Relaxed structures from a DFT study of Al on Ir's site at the 1/2⟨110⟩ 60° dislocation in Ir (Fm-3m)

They can include metastable forms and reference structures, such as a clean host or a free molecule. Learned potentials proposed many of the starting structures, and made any amorphous part.

The defect in the dipole's cell (AlIr629), relaxed in PBEsol with the first 420 atoms held:
630
Lattice="41.2196 0 -0.6772 1.2199 26.5685 0.7014 0 0 8.1259" pbc="T T T"
Ir 29.19 1.041 -0.292
Ir 24.336 1.26 -0.314
Ir 35.643 3.057 -0.193
Ir 30.854 3.17 -0.224
Ir 26.027 3.374 -0.24
Ir 32.51 5.323 -0.163
Ir 27.737 5.492 -0.171
Ir 22.82 5.698 -0.175
Ir 40.429 3.069 -0.131
Ir 37.247 5.254 -0.142
Ir 34.148 7.5 -0.118
Ir 38.822 7.468 -0.115
Ir 29.502 7.641 -0.119
Ir 24.94 7.872 -0.109
Ir 20.484 8.04 -0.073
Ir 26.536 10.019 -0.053
Ir 16.011 7.983 0.024
Ir 21.998 10.23 -0.01
Ir 28.119 12.183 -0.007
Ir 23.564 12.403 0.025
Ir 17.475 10.246 0.074
Ir 19.005 12.484 0.07
Ir 25.146 14.57 0.064
Ir 15.953 14.682 0.139
Ir 20.551 14.695 0.09
Ir 22.118 16.889 0.12
Ir 12.946 10.178 0.213
Ir 14.444 12.432 0.158
Ir 11.351 14.57 0.23
Ir 23.715 19.074 0.159
Ir 25.382 21.24 0.206
Ir 11.497 7.925 0.259
Ir 9.859 12.287 0.304
Ir 27.056 23.379 0.269
Ir 28.732 25.497 0.338
Ir 23.893 25.694 0.313
Ir 8.376 9.992 0.387
Ir 5.27 12.09 0.448
Ir 6.76 14.384 0.36
Ir 2.274 7.549 0.544
Ir 6.922 7.704 0.468
Ir 3.773 9.811 0.503
Ir 2.463 0.949 0.604
Ir 3.997 3.19 0.607
Ir 0.762 5.301 0.563
Ir 5.506 5.436 0.586
Ir 7.292 1.122 0.678
Ir 8.803 3.365 0.669
Ir 10.305 5.602 0.677
Ir 12.145 1.304 0.775
Ir 17.028 1.386 0.948
Ir 13.699 3.519 0.879
Ir 21.9 1.357 1.022
Ir 18.641 3.585 1.041
Ir 26.766 1.15 1.052
Ir 33.252 3.097 1.143
Ir 28.447 3.265 1.122
Ir 23.597 3.489 1.104
Ir 15.245 5.711 1.092
Ir 38.034 3.048 1.187
Ir 34.88 5.274 1.2
Ir 39.614 5.263 1.228
Ir 30.131 5.398 1.186
Ir 25.317 5.599 1.183
Ir 20.22 5.746 1.175
Ir 36.484 7.469 1.239
Ir 41.159 7.496 1.235
Ir 31.819 7.558 1.235
Ir 27.206 7.746 1.238
Ir 18.258 8.008 1.315
Ir 22.705 7.995 1.259
Ir 28.818 9.905 1.289
Ir 24.265 10.141 1.319
Ir 19.733 10.259 1.379
Ir 25.842 12.299 1.363
Ir 21.284 12.469 1.398
Ir 22.851 14.649 1.43
Ir 6.988 25.452 1.382
Ir 13.752 7.978 1.495
Ir 15.216 10.219 1.49
Ir 16.726 12.467 1.462
Ir 13.652 14.636 1.533
Ir 18.251 14.704 1.465
Ir 24.428 16.827 1.468
Ir 15.171 16.891 1.512
Ir 19.802 16.921 1.481
Ir 12.038 19.034 1.535
Ir 26.037 19 1.513
Ir 16.707 19.131 1.51
Ir 21.382 19.122 1.511
Ir 8.789 21.141 1.481
Ir 13.537 21.285 1.504
Ir 18.272 21.353 1.531
Ir 10.291 23.387 1.456
Ir 15.081 23.522 1.514
Ir 11.82 25.629 1.454
Ir 12.154 12.372 1.579
Ir 9.054 14.484 1.645
Ir 10.546 16.768 1.584
Ir 7.398 18.868 1.626
Ir 23.007 21.306 1.554
Ir 24.653 23.467 1.613
Ir 19.867 23.557 1.579
Ir 16.652 25.742 1.564
Ir 21.483 25.749 1.647
Ir 9.222 7.81 1.74
Ir 10.664 10.097 1.656
Ir 7.565 12.187 1.735
Ir 26.309 25.604 1.682
Ir 6.079 9.893 1.807
Ir 1.602 3.119 1.934
Ir 3.131 5.362 1.928
Ir 4.603 7.618 1.871
Ir 4.875 1.031 1.997
Ir 6.399 3.274 1.99
Ir 7.892 5.521 1.958
Ir 9.719 1.218 2.072
Ir 11.224 3.461 2.081
Ir 14.583 1.353 2.225
Ir 19.468 1.397 2.347
Ir 16.165 3.555 2.34
Ir 12.782 5.647 2.277
Ir 29.19 1.041 2.416
Ir 24.336 1.26 2.395
Ir 21.138 3.581 2.435
Ir 35.643 3.057 2.515
Ir 30.854 3.17 2.485
Ir 26.027 3.374 2.469
Ir 32.51 5.323 2.546
Ir 27.737 5.492 2.538
Ir 17.706 5.741 2.507
Ir 22.82 5.698 2.534
Ir 40.429 3.069 2.577
Ir 37.247 5.254 2.567
Ir 34.148 7.5 2.59
Ir 38.822 7.468 2.594
Ir 29.502 7.641 2.589
Ir 24.94 7.872 2.6
Ir 20.484 8.04 2.636
Ir 16.011 7.983 2.732
Ir 26.536 10.019 2.656
Ir 21.998 10.23 2.698
Ir 28.119 12.183 2.702
Ir 23.564 12.403 2.733
Ir 17.475 10.246 2.783
Ir 19.005 12.484 2.778
Ir 25.146 14.57 2.772
Ir 15.953 14.682 2.848
Ir 20.551 14.695 2.799
Ir 17.486 16.921 2.847
Ir 22.118 16.889 2.828
Ir 11.166 21.22 2.848
Ir 7.888 23.301 2.78
Ir 12.688 23.464 2.837
Ir 9.407 25.544 2.772
Ir 12.946 10.178 2.922
Ir 14.444 12.432 2.867
Ir 11.351 14.57 2.938
Ir 12.857 16.839 2.896
Ir 9.711 18.96 2.923
Ir 14.371 19.093 2.871
Ir 19.045 19.142 2.863
Ir 23.715 19.074 2.867
Ir 25.382 21.24 2.915
Ir 15.905 21.333 2.87
Ir 20.639 21.343 2.898
Ir 17.475 23.554 2.904
Ir 14.233 25.7 2.857
Ir 11.497 7.925 2.968
Ir 9.859 12.287 3.013
Ir 8.244 16.68 2.993
Ir 27.056 23.379 2.977
Ir 22.258 23.529 2.953
Ir 28.732 25.497 3.046
Ir 23.893 25.694 3.022
Ir 19.07 25.762 2.969
Ir 8.376 9.992 3.096
Ir 6.76 14.384 3.069
Ir 6.922 7.704 3.177
Ir 3.773 9.811 3.212
Ir 5.27 12.09 3.156
Ir 2.463 0.949 3.312
Ir 3.997 3.19 3.316
Ir 0.762 5.301 3.272
Ir 5.506 5.436 3.295
Ir 2.274 7.549 3.253
Ir 7.292 1.122 3.386
Ir 8.803 3.365 3.377
Ir 10.305 5.602 3.386
Ir 12.145 1.304 3.484
Ir 13.699 3.519 3.587
Ir 17.028 1.386 3.657
Ir 21.9 1.357 3.731
Ir 18.641 3.585 3.749
Ir 26.766 1.15 3.761
Ir 28.447 3.265 3.831
Ir 23.597 3.489 3.813
Ir 15.245 5.711 3.801
Ir 38.034 3.048 3.895
Ir 33.252 3.097 3.852
Ir 34.88 5.274 3.908
Ir 39.614 5.263 3.937
Ir 30.131 5.398 3.894
Ir 25.317 5.599 3.892
Ir 20.22 5.746 3.883
Ir 36.484 7.469 3.947
Ir 41.159 7.496 3.944
Ir 31.819 7.558 3.943
Ir 27.206 7.746 3.947
Ir 18.258 8.008 4.023
Ir 22.705 7.995 3.968
Ir 28.818 9.905 3.998
Ir 24.265 10.141 4.028
Ir 19.733 10.259 4.088
Ir 25.842 12.299 4.071
Ir 21.284 12.469 4.106
Ir 22.851 14.649 4.139
Ir 6.988 25.452 4.091
Ir 13.752 7.978 4.203
Ir 15.216 10.219 4.199
Ir 16.726 12.467 4.17
Ir 13.652 14.636 4.241
Ir 18.251 14.704 4.174
Ir 24.428 16.827 4.177
Ir 15.171 16.891 4.221
Ir 19.802 16.921 4.19
Ir 12.038 19.034 4.244
Ir 26.037 19 4.222
Ir 16.707 19.132 4.218
Ir 21.382 19.122 4.219
Ir 8.789 21.141 4.19
Ir 13.537 21.285 4.213
Ir 18.272 21.353 4.239
Ir 10.291 23.387 4.164
Ir 15.081 23.522 4.222
Ir 11.82 25.629 4.163
Ir 12.154 12.372 4.288
Ir 10.546 16.768 4.292
Ir 7.398 18.868 4.335
Ir 23.007 21.306 4.263
Ir 24.653 23.467 4.322
Ir 19.867 23.557 4.287
Ir 16.652 25.742 4.273
Ir 9.222 7.81 4.449
Ir 10.664 10.097 4.365
Ir 7.565 12.187 4.444
Ir 9.054 14.484 4.353
Ir 26.309 25.604 4.39
Ir 21.483 25.749 4.355
Ir 6.079 9.893 4.516
Ir 1.602 3.119 4.642
Ir 3.131 5.362 4.637
Ir 4.603 7.618 4.579
Ir 4.875 1.031 4.705
Ir 6.399 3.274 4.699
Ir 7.892 5.521 4.667
Ir 9.719 1.218 4.78
Ir 11.224 3.461 4.79
Ir 14.583 1.353 4.933
Ir 16.165 3.555 5.048
Ir 12.782 5.647 4.985
Ir 29.19 1.041 5.125
Ir 24.336 1.26 5.103
Ir 19.468 1.397 5.056
Ir 21.138 3.581 5.144
Ir 35.643 3.057 5.224
Ir 30.854 3.17 5.194
Ir 26.027 3.374 5.178
Ir 27.737 5.492 5.246
Ir 17.706 5.741 5.216
Ir 22.82 5.698 5.243
Ir 40.429 3.069 5.286
Ir 32.51 5.323 5.254
Ir 37.247 5.254 5.275
Ir 34.148 7.5 5.299
Ir 38.822 7.468 5.302
Ir 29.502 7.641 5.298
Ir 24.94 7.872 5.308
Ir 20.484 8.04 5.344
Ir 16.011 7.983 5.441
Ir 26.536 10.019 5.365
Ir 21.998 10.23 5.407
Ir 28.119 12.183 5.411
Ir 23.564 12.403 5.442
Ir 17.475 10.246 5.492
Ir 19.005 12.484 5.487
Ir 25.146 14.57 5.481
Ir 20.551 14.695 5.508
Ir 22.118 16.889 5.537
Ir 7.888 23.301 5.489
Ir 12.688 23.464 5.546
Ir 9.407 25.544 5.481
Ir 12.946 10.178 5.63
Ir 14.444 12.432 5.576
Ir 11.351 14.57 5.647
Ir 15.953 14.682 5.556
Ir 12.857 16.839 5.605
Ir 17.486 16.921 5.556
Ir 9.711 18.96 5.631
Ir 14.371 19.093 5.58
Ir 19.045 19.142 5.572
Ir 23.715 19.074 5.576
Ir 11.166 21.22 5.557
Ir 25.382 21.24 5.623
Ir 15.905 21.333 5.579
Ir 20.639 21.343 5.607
Ir 17.475 23.554 5.613
Ir 14.233 25.7 5.565
Ir 11.497 7.925 5.676
Ir 9.859 12.287 5.722
Ir 8.244 16.68 5.702
Ir 27.056 23.379 5.686
Ir 22.258 23.529 5.662
Ir 23.893 25.694 5.73
Ir 19.07 25.762 5.678
Ir 8.376 9.992 5.804
Ir 6.76 14.384 5.778
Ir 28.732 25.497 5.755
Ir 6.922 7.704 5.885
Ir 3.773 9.811 5.921
Ir 5.27 12.09 5.865
Ir 2.463 0.949 6.021
Ir 3.997 3.19 6.024
Ir 0.762 5.301 5.981
Ir 5.506 5.436 6.003
Ir 2.274 7.549 5.961
Ir 7.292 1.122 6.095
Ir 8.803 3.365 6.086
Ir 10.305 5.602 6.094
Ir 12.145 1.304 6.192
Ir 13.699 3.519 6.296
Ir 17.028 1.386 6.366
Ir 21.9 1.357 6.439
Ir 26.766 1.15 6.47
Ir 28.447 3.265 6.539
Ir 23.597 3.489 6.521
Ir 18.641 3.585 6.458
Ir 15.245 5.711 6.509
Ir 38.034 3.048 6.604
Ir 33.252 3.097 6.561
Ir 34.88 5.274 6.617
Ir 39.614 5.263 6.645
Ir 30.131 5.398 6.603
Ir 25.317 5.599 6.6
Ir 20.22 5.746 6.592
Ir 36.484 7.469 6.656
Ir 41.159 7.496 6.652
Ir 31.819 7.558 6.652
Ir 27.206 7.746 6.655
Ir 18.258 8.008 6.732
Ir 22.705 7.995 6.677
Ir 28.818 9.905 6.707
Ir 24.265 10.141 6.737
Ir 19.733 10.259 6.796
Ir 25.842 12.299 6.78
Ir 21.284 12.469 6.815
Ir 22.851 14.649 6.848
Ir 6.988 25.452 6.799
Ir 13.752 7.978 6.912
Ir 15.216 10.219 6.908
Ir 16.726 12.467 6.879
Ir 18.251 14.704 6.882
Ir 24.428 16.827 6.886
Ir 15.171 16.891 6.929
Ir 19.802 16.921 6.899
Ir 26.037 19 6.931
Ir 16.707 19.132 6.927
Ir 21.382 19.122 6.928
Ir 8.789 21.141 6.899
Ir 13.537 21.285 6.922
Ir 18.272 21.353 6.948
Ir 10.291 23.387 6.873
Ir 15.081 23.522 6.931
Ir 11.82 25.629 6.871
Ir 12.154 12.372 6.997
Ir 13.652 14.636 6.95
Ir 10.546 16.768 7.001
Ir 7.398 18.868 7.043
Ir 12.038 19.034 6.952
Ir 23.007 21.306 6.971
Ir 24.653 23.467 7.03
Ir 19.867 23.557 6.996
Ir 16.652 25.742 6.982
Ir 10.664 10.097 7.074
Ir 9.054 14.484 7.062
Ir 26.309 25.604 7.099
Ir 21.483 25.749 7.064
Ir 9.222 7.81 7.158
Ir 6.079 9.893 7.224
Ir 7.565 12.187 7.153
Ir 3.131 5.362 7.346
Ir 4.603 7.618 7.288
Ir 4.875 1.031 7.414
Ir 1.602 3.119 7.351
Ir 6.399 3.274 7.407
Ir 7.892 5.521 7.376
Ir 9.719 1.218 7.489
Ir 11.224 3.461 7.498
Ir 14.583 1.353 7.642
Ir 12.782 5.647 7.694
Ir 19.468 1.397 7.765
Ir 16.165 3.555 7.757
Ir 21.138 3.581 7.852
Ir 17.706 5.741 7.925
Ir 7.888 23.301 8.198
Ir 9.407 25.544 8.19
Ir 12.857 16.839 8.313
Ir 17.486 16.921 8.265
Ir 9.711 18.96 8.34
Ir 14.371 19.093 8.289
Ir 19.045 19.142 8.28
Ir 11.166 21.22 8.266
Ir 15.905 21.333 8.287
Ir 20.639 21.343 8.316
Ir 12.688 23.464 8.254
Ir 17.475 23.554 8.321
Ir 14.233 25.7 8.274
Ir 8.244 16.68 8.411
Ir 22.258 23.529 8.371
Ir 19.07 25.762 8.387
Ir 34.021 0.872 -0.26
Ir 38.847 0.854 -0.191
Ir 35.734 9.692 -0.086
Ir 40.367 9.699 -0.111
Ir 31.114 9.811 -0.073
Ir 37.291 11.904 -0.065
Ir 38.823 14.133 -0.057
Ir 40.325 16.386 -0.078
Ir 41.79 18.63 -0.059
Ir 32.695 11.989 -0.032
Ir 34.263 14.144 0.001
Ir 29.71 14.353 0.036
Ir 35.825 16.324 0.026
Ir 31.295 16.514 0.081
Ir 26.729 16.742 0.108
Al 37.295 18.632 0.107
Ir 32.886 18.656 0.137
Ir 28.344 18.903 0.157
Ir 35.214 20.866 0.216
Ir 30.179 21.049 0.211
Ir 40.239 20.882 0.273
Ir 36.841 22.997 0.34
Ir 31.9 23.16 0.285
Ir 3.661 16.477 0.442
Ir 38.458 25.212 0.429
Ir 33.595 25.281 0.366
Ir 2.17 14.213 0.514
Ir 41.783 23.072 0.465
Ir 0.67 11.954 0.551
Ir 36.431 0.846 1.121
Ir 31.61 0.942 1.074
Ir 33.419 9.736 1.275
Ir 38.051 9.682 1.258
Ir 34.991 11.918 1.309
Ir 39.591 11.91 1.26
Ir 30.401 12.073 1.333
Ir 36.548 14.123 1.332
Ir 41.1 14.163 1.252
Ir 38.07 16.361 1.326
Ir 2.135 25.278 1.277
Ir 31.986 14.24 1.375
Ir 27.431 14.467 1.405
Ir 33.561 16.405 1.411
Ir 39.507 18.624 1.373
Ir 3.981 20.983 1.362
Ir 5.483 23.21 1.393
Ir 29.017 16.633 1.451
Ir 35.114 18.567 1.474
Ir 30.622 18.785 1.502
Ir 32.638 20.939 1.567
Ir 37.801 20.859 1.607
Ir 27.769 21.152 1.564
Ir 29.471 23.273 1.631
Ir 5.949 16.579 1.709
Ir 34.348 23.046 1.658
Ir 39.33 23.05 1.741
Ir 36.028 25.215 1.748
Ir 31.16 25.386 1.703
Ir 4.465 14.288 1.793
Ir 2.834 18.654 1.845
Ir 40.912 25.244 1.845
Ir 0.05 0.886 1.907
Ir 1.461 9.748 1.895
Ir 2.971 12.012 1.859
Ir 1.378 16.413 1.883
Ir 34.021 0.872 2.449
Ir 1.481 20.939 2.424
Ir 38.849 0.855 2.519
Ir 35.734 9.691 2.623
Ir 40.366 9.704 2.6
Ir 31.113 9.81 2.636
Ir 37.29 11.894 2.643
Ir 40.328 16.386 2.632
Ir 41.797 18.627 2.636
Ir 32.692 11.982 2.677
Ir 38.826 14.122 2.654
Ir 34.266 14.155 2.708
Ir 29.71 14.351 2.744
Ir 35.826 16.355 2.732
Ir 3.049 23.113 2.676
Ir 4.559 25.356 2.696
Ir 31.29 16.508 2.788
Ir 26.729 16.742 2.817
Ir 37.299 18.581 2.825
Ir 32.864 18.651 2.843
Ir 6.396 21.055 2.813
Ir 28.348 18.905 2.868
Ir 35.23 20.867 2.924
Ir 30.176 21.047 2.92
Ir 40.234 20.884 2.98
Ir 31.899 23.16 2.994
Ir 3.662 16.478 3.15
Ir 5.1 18.756 3.077
Ir 36.832 23.013 3.052
Ir 38.464 25.215 3.138
Ir 33.595 25.282 3.074
Ir 2.17 14.213 3.221
Ir 41.777 23.075 3.174
Ir 0.671 11.953 3.259
Ir 36.431 0.847 3.83
Ir 31.608 0.942 3.784
Ir 33.42 9.736 3.984
Ir 38.051 9.677 3.968
Ir 34.991 11.923 4.016
Ir 39.587 11.923 3.971
Ir 30.4 12.073 4.043
Ir 36.546 14.118 4.04
Ir 41.105 14.163 3.96
Ir 38.085 16.344 4.043
Ir 2.132 25.276 3.986
Ir 31.987 14.24 4.083
Ir 27.432 14.468 4.114
Ir 33.557 16.405 4.123
Ir 39.545 18.62 4.101
Ir 3.977 20.98 4.07
Ir 5.481 23.209 4.102
Ir 29.017 16.636 4.16
Ir 35.082 18.574 4.184
Ir 30.642 18.785 4.217
Ir 32.639 20.941 4.274
Ir 37.768 20.855 4.31
Ir 27.769 21.152 4.273
Ir 29.472 23.274 4.339
Ir 5.948 16.579 4.418
Ir 34.34 23.051 4.365
Ir 31.159 25.387 4.412
Ir 4.465 14.288 4.501
Ir 39.317 23.044 4.452
Ir 36.028 25.214 4.456
Ir 0.049 0.886 4.615
Ir 1.462 9.749 4.603
Ir 2.971 12.012 4.567
Ir 1.38 16.407 4.589
Ir 2.814 18.655 4.561
Ir 40.907 25.242 4.555
Ir 1.47 20.94 5.13
Ir 34.021 0.873 5.158
Ir 38.848 0.855 5.227
Ir 35.734 9.691 5.332
Ir 40.366 9.704 5.304
Ir 31.114 9.811 5.345
Ir 40.335 16.383 5.339
Ir 37.29 11.895 5.353
Ir 32.692 11.982 5.384
Ir 38.826 14.118 5.355
Ir 34.265 14.155 5.421
Ir 35.825 16.355 5.449
Ir 41.803 18.627 5.355
Ir 3.049 23.11 5.385
Ir 4.558 25.355 5.404
Ir 29.71 14.352 5.454
Ir 31.29 16.51 5.5
Ir 26.729 16.741 5.525
Ir 37.308 18.557 5.478
Ir 6.397 21.055 5.521
Ir 32.871 18.656 5.569
Ir 28.346 18.903 5.573
Ir 35.2 20.868 5.632
Ir 30.18 21.048 5.628
Ir 40.222 20.879 5.689
Ir 31.9 23.161 5.702
Ir 5.098 18.759 5.78
Ir 36.824 23.014 5.761
Ir 38.46 25.211 5.846
Ir 33.595 25.282 5.782
Ir 2.17 14.213 5.932
Ir 3.661 16.479 5.858
Ir 41.773 23.07 5.881
Ir 0.67 11.953 5.969
Ir 36.431 0.846 6.539
Ir 31.609 0.942 6.493
Ir 33.419 9.736 6.693
Ir 38.05 9.682 6.677
Ir 34.992 11.92 6.724
Ir 39.59 11.91 6.683
Ir 36.547 14.122 6.747
Ir 41.1 14.163 6.67
Ir 2.131 25.275 6.694
Ir 30.401 12.074 6.752
Ir 31.987 14.241 6.791
Ir 27.431 14.467 6.822
Ir 33.562 16.406 6.833
Ir 38.08 16.358 6.752
Ir 39.512 18.63 6.837
Ir 3.983 20.983 6.781
Ir 5.484 23.211 6.811
Ir 29.017 16.633 6.869
Ir 35.136 18.561 6.906
Ir 30.622 18.785 6.927
Ir 37.759 20.834 7.011
Ir 32.643 20.942 6.985
Ir 27.771 21.152 6.981
Ir 29.472 23.273 7.048
Ir 5.947 16.58 7.126
Ir 34.348 23.053 7.075
Ir 31.16 25.386 7.12
Ir 4.465 14.288 7.209
Ir 39.314 23.043 7.164
Ir 36.028 25.215 7.167
Ir 0.046 0.884 7.323
Ir 1.46 9.748 7.312
Ir 2.971 12.012 7.276
Ir 1.379 16.413 7.3
Ir 2.832 18.655 7.27
Ir 40.904 25.237 7.264
Ir 1.474 20.936 7.835
Ir 3.049 23.111 8.092
Ir 4.559 25.356 8.113
Ir 6.398 21.055 8.23
Ir 5.101 18.757 8.494
